Relaxed surfaces of Cs2ThCl4F2 (C2/m)

Miller indices refer to the conventional cell with roughly a = 12.6 Å, b = 8.0 Å, c = 6.0 Å, beta = 99.9°. A slab's termination, or an adsorbate's site, needn't be the most stable one. Unless it was free, the lattice is the bulk crystal's, which may come from another functional.

A (110) slab (8 Cl, 4 Cs, 4 F and 2 Th atoms), relaxed in r2SCAN+rVV10:
18
Lattice="5.8486 0 0 1.0777 7.0616 0 0 0 27.4997" pbc="T T F"
Cl 5.688 6.822 8.117
Cs 4.436 3.57 8.605
Cl 1.565 2.008 9.439
F 2.497 5.374 9.892
Th 1.188 6.996 10.46
F 4.598 1.48 11.12
Cl 5.503 5.041 11.605
Cs 2.625 3.336 12.605
Cl 1.428 0.02 12.859
Cl 5.498 2.804 14.641
Cs 5.379 6.55 14.895
Cl 2.501 4.845 15.895
F 2.328 1.344 16.379
Th 0.967 2.889 17.04
F 5.507 4.511 17.607
Cl 5.362 0.816 18.06
Cs 3.568 6.316 18.895
Cl 2.316 3.064 19.383

A (20-1) slab (12 Cl, 6 Cs, 6 F and 3 Th atoms), relaxed in r2SCAN+rVV10:
27
Lattice="7.7361 0 0 -3.868 7.5939 0 0 0 29.2467" pbc="T T F"
Cl 2.041 3.671 8.258
Cl 5.695 3.671 8.258
F 0 1.506 9.998
Th 0 3.681 10.005
F 0 5.855 9.986
Cs 3.868 1.268 10.139
Cs 3.868 6.089 10.077
Cl 1.944 3.638 11.964
Cl 5.792 3.638 11.964
Cl -1.977 7.396 12.734
Cl 1.977 7.396 12.734
F 3.868 1.903 14.6
Cs 0 2.238 14.582
F 0 5.201 14.647
Th 0 7.349 14.623
Cs 3.868 4.866 14.665
Cl -1.977 7.301 16.512
Cl 1.977 7.301 16.512
Cl 1.924 3.466 17.283
Cl 5.812 3.466 17.283
Cs 0 5.836 19.108
Cs 0 1.015 19.17
Th 3.868 3.423 19.241
F 3.868 5.598 19.249
F 3.868 1.249 19.261
Cl 1.827 3.433 20.989
Cl 5.909 3.433 20.989

A (001) slab (12 Cl, 6 Cs, 6 F and 3 Th atoms), relaxed in r2SCAN+rVV10:
27
Lattice="7.1434 0 0 -2.9544 6.5038 0 0 0 31.5809" pbc="T T F"
Cs 4.393 1.772 8.336
F -0.884 5.17 8.447
Cl 0.78 1.834 8.771
Cl 2.841 5.035 8.771
Th -2.059 5.927 10.045
Cl 3.192 0.313 11.26
Cl 5.225 3.468 11.26
F 6.811 0.214 11.635
Cs 1.594 3.574 11.854
Cs 5.246 1.222 13.963
F -0.001 4.602 14.168
Cl 1.614 1.313 14.588
Cl 3.661 4.492 14.588
Th -1.19 5.367 15.79
Cl -1.039 2.918 16.993
Cl 1.103 6.243 16.993
F -2.378 6.133 17.413
Cs 2.473 3.008 17.618
Cs 6.125 0.656 19.727
F 0.907 4.017 19.946
Cl 2.494 0.763 20.321
Cl 4.526 3.918 20.321
Th -0.321 4.807 21.536
Cl -0.205 2.396 22.81
Cl 1.923 5.699 22.81
F -1.496 5.564 23.134
Cs 3.326 2.459 23.245

A (111) slab (12 Cl, 6 Cs, 6 F and 3 Th atoms), relaxed in r2SCAN+rVV10:
27
Lattice="7.1434 0 0 3.3066 9.117 0 0 0 28.0767" pbc="T T F"
Cl 2.817 1.094 8.271
F 6.475 1.686 8.456
Cl 8.649 7.411 9.225
Th 5.016 0.96 9.824
Cs 8.373 3.763 9.863
Cs 4.955 7.305 9.991
Cl 4.77 3.645 10.474
F 3.692 0.408 11.45
Cl 7.161 0.907 11.562
Cl 7.041 6.072 12.444
F 3.455 6.619 12.461
Cl 2.347 3.394 13.304
Cs 5.818 3.083 14.027
Th 9.26 6.018 14.038
Cs 5.56 8.954 14.049
Cl 9.031 8.643 14.773
F 7.923 5.417 15.616
Cl 4.336 5.964 15.632
Cl 0.91 2.012 16.514
F 4.379 2.512 16.627
Cl 6.607 8.391 17.603
Cs 6.422 4.732 18.085
Cs 3.004 8.274 18.214
Th 3.055 1.96 18.252
Cl 2.728 4.625 18.852
F 1.596 1.234 19.621
Cl 5.254 1.826 19.806

A (100) slab (12 Cl, 6 Cs, 6 F and 3 Th atoms), relaxed in r2SCAN+rVV10:
27
Lattice="5.8486 0 0 0 7.7361 0 0 0 32.0826" pbc="T T F"
Cs 0.532 0 8.368
F 0.276 3.868 8.466
Cl 3.417 1.814 8.852
Cl 3.417 5.922 8.852
Th 4.739 3.868 10.074
Cl 0.351 1.908 11.343
Cl 0.351 5.828 11.343
F 3.386 3.868 11.752
Cs 3.256 0 12.089
Cs 1.523 3.868 14.08
F 1.348 0 14.364
Cl 4.414 1.98 14.823
Cl 4.414 5.756 14.823
Th 0 0 16.041
Cl 1.435 1.98 17.26
Cl 1.435 5.756 17.26
F 4.5 0 17.718
Cs 4.326 3.868 18.003
Cs 2.592 0 19.994
F 2.463 3.868 20.331
Cl 5.497 1.908 20.739
Cl 5.497 5.828 20.739
Th 1.11 3.868 22.009
Cl 2.432 1.814 23.23
Cl 2.432 5.922 23.23
F 5.573 3.868 23.616
Cs 5.317 0 23.715

A (31-1) slab (16 Cl, 8 Cs, 8 F and 4 Th atoms), relaxed in r2SCAN+rVV10:
36
Lattice="8.5222 0 0 -0.2371 9.6952 0 0 0 31.0866" pbc="T T F"
Cl 2.43 4.386 8.165
Cs 7.953 5.419 9.757
Cl 3.889 0.999 9.997
F 5.378 3.992 10.248
Th 3.256 3.564 10.572
F 1.182 2.96 10.917
Cl 6.12 7.921 11.397
Cl 2.426 5.994 11.546
Cs 7.065 1.661 11.688
Cs 2.772 9.124 12.953
Cl 4.023 2.913 13.155
Cl 7.449 4.739 13.201
F 0.164 7.865 13.641
Th 6.656 7.232 13.982
F 4.625 6.578 14.296
Cl 0.751 1.78 14.549
Cl 5.974 0.012 14.685
Cs 2.025 5.183 14.936
Cs 6.061 3.163 16.151
Cl 2.111 8.334 16.402
Cl 7.335 6.566 16.537
F 3.461 1.768 16.791
Th 1.43 1.114 17.104
F 7.922 0.481 17.446
Cl 0.637 3.607 17.886
Cl 4.063 5.433 17.932
Cs 5.077 8.917 18.133
Cs 1.02 6.685 19.398
Cl 5.659 2.352 19.54
Cl 1.965 0.425 19.69
F 6.903 5.386 20.17
Th 4.83 4.782 20.514
F 2.708 4.354 20.839
Cl 4.196 7.347 21.09
Cs 0.133 2.927 21.329
Cl 5.656 3.96 22.922

A (11-1) slab (12 Cl, 6 Cs, 6 F and 3 Th atoms), relaxed in r2SCAN+rVV10 with the first 11 atoms held:
27
Lattice="7.1434 0 0 2.0721 8.2665 0 0 0 30.561" pbc="T T F"
Cl 5.533 8.124 12.717
Cl 6.107 2.666 13.317
Cs 2.59 3.184 13.726
F 4.196 5.513 14.641
Cl 7.676 5.736 15.032
Th 5.379 7.193 15.28
Cl 1.01 0.384 15.529
F 4.489 0.607 15.92
Cs 6.096 2.936 16.835
Cl 2.579 3.454 17.244
Cl 5.224 6.262 17.844
Cl 6.49 4.619 8.241
Cs 5.582 7.806 9.324
F 5.259 1.726 10.137
Cl 1.382 1.982 10.526
Th 6.284 3.558 10.706
Cl 4.005 5.045 11.023
F 7.481 5.207 11.43
Cs 1.901 7.58 12.374
Cs 1.713 6.806 18.187
F 1.204 0.913 19.131
Cl 4.68 1.075 19.538
Th 2.401 2.562 19.855
Cl 7.303 4.138 20.035
F 3.427 4.394 20.424
Cs 5.176 6.581 21.237
Cl 2.195 1.501 22.32

A (021) slab (16 Cl, 8 Cs, 8 F and 4 Th atoms), relaxed in r2SCAN+rVV10:
36
Lattice="8.5222 0 0 1.5373 9.7712 0 0 0 30.6252" pbc="T T F"
Cl 6.261 7.472 8.015
Cs 3.346 5.604 8.628
Cl 6.503 3.969 9.369
F 9.208 6.276 9.832
Th 7.088 6.437 10.358
F 4.997 6.58 10.969
Cl 2.684 3.683 11.295
Cl 7.819 8.751 11.585
Cs 8.14 1.911 11.695
Cl 2.756 0.082 12.62
Cs 2.309 6.968 12.692
Cl 7.712 5.242 12.761
F 5.628 2.289 13.109
Th 3.54 2.492 13.607
F 1.544 2.85 14.346
Cl 9.543 9.757 14.63
Cl 4.292 4.911 14.677
Cs 6.414 7.87 14.864
Cs 7.394 3.29 15.762
Cl 0.993 6.249 15.948
Cl 4.265 1.403 15.995
F 3.742 8.31 16.28
Th 1.745 8.668 17.018
F 8.18 8.871 17.516
Cs 2.976 4.192 17.933
Cl 6.096 5.918 17.864
Cl 0.993 1.308 18.005
Cs 5.668 9.249 18.93
Cl 5.989 2.41 19.04
Cl 2.602 7.478 19.33
F 8.811 4.581 19.657
Th 6.72 4.724 20.267
F 4.6 4.884 20.793
Cl 7.305 7.191 21.257
Cs 1.94 5.557 21.997
Cl 7.546 3.688 22.611

A (201) slab (12 Cl, 6 Cs, 6 F and 3 Th atoms), relaxed in r2SCAN+rVV10:
27
Lattice="7.7361 0 0 -3.868 9.1038 0 0 0 28.2728" pbc="T T F"
F 0 4.718 8.173
Cs 0 0.264 9.117
Cl 1.943 2.886 10.336
Cl 5.793 2.886 10.336
Th 0 4.83 10.276
Cl -1.897 6.83 10.313
Cl 1.897 6.83 10.313
Cs 3.868 0.313 11.766
F 0 0.303 11.986
F 0 4.895 12.438
Cs 3.868 4.976 12.739
Th 0 0.409 14.136
Cl 1.978 2.29 14.121
Cl 5.759 2.29 14.121
Cl -1.891 7.631 14.151
Cl 1.891 7.631 14.151
Cs 0 4.945 15.534
F 3.868 5.026 15.835
F 0 0.515 16.287
Cs 3.868 0.504 16.507
Cl -1.925 7.035 17.937
Cl 1.925 7.035 17.937
Cl 1.971 3.091 17.96
Cl 5.765 3.091 17.96
Th 3.868 5.092 17.997
Cs 0 0.554 19.155
F 3.868 5.203 20.099
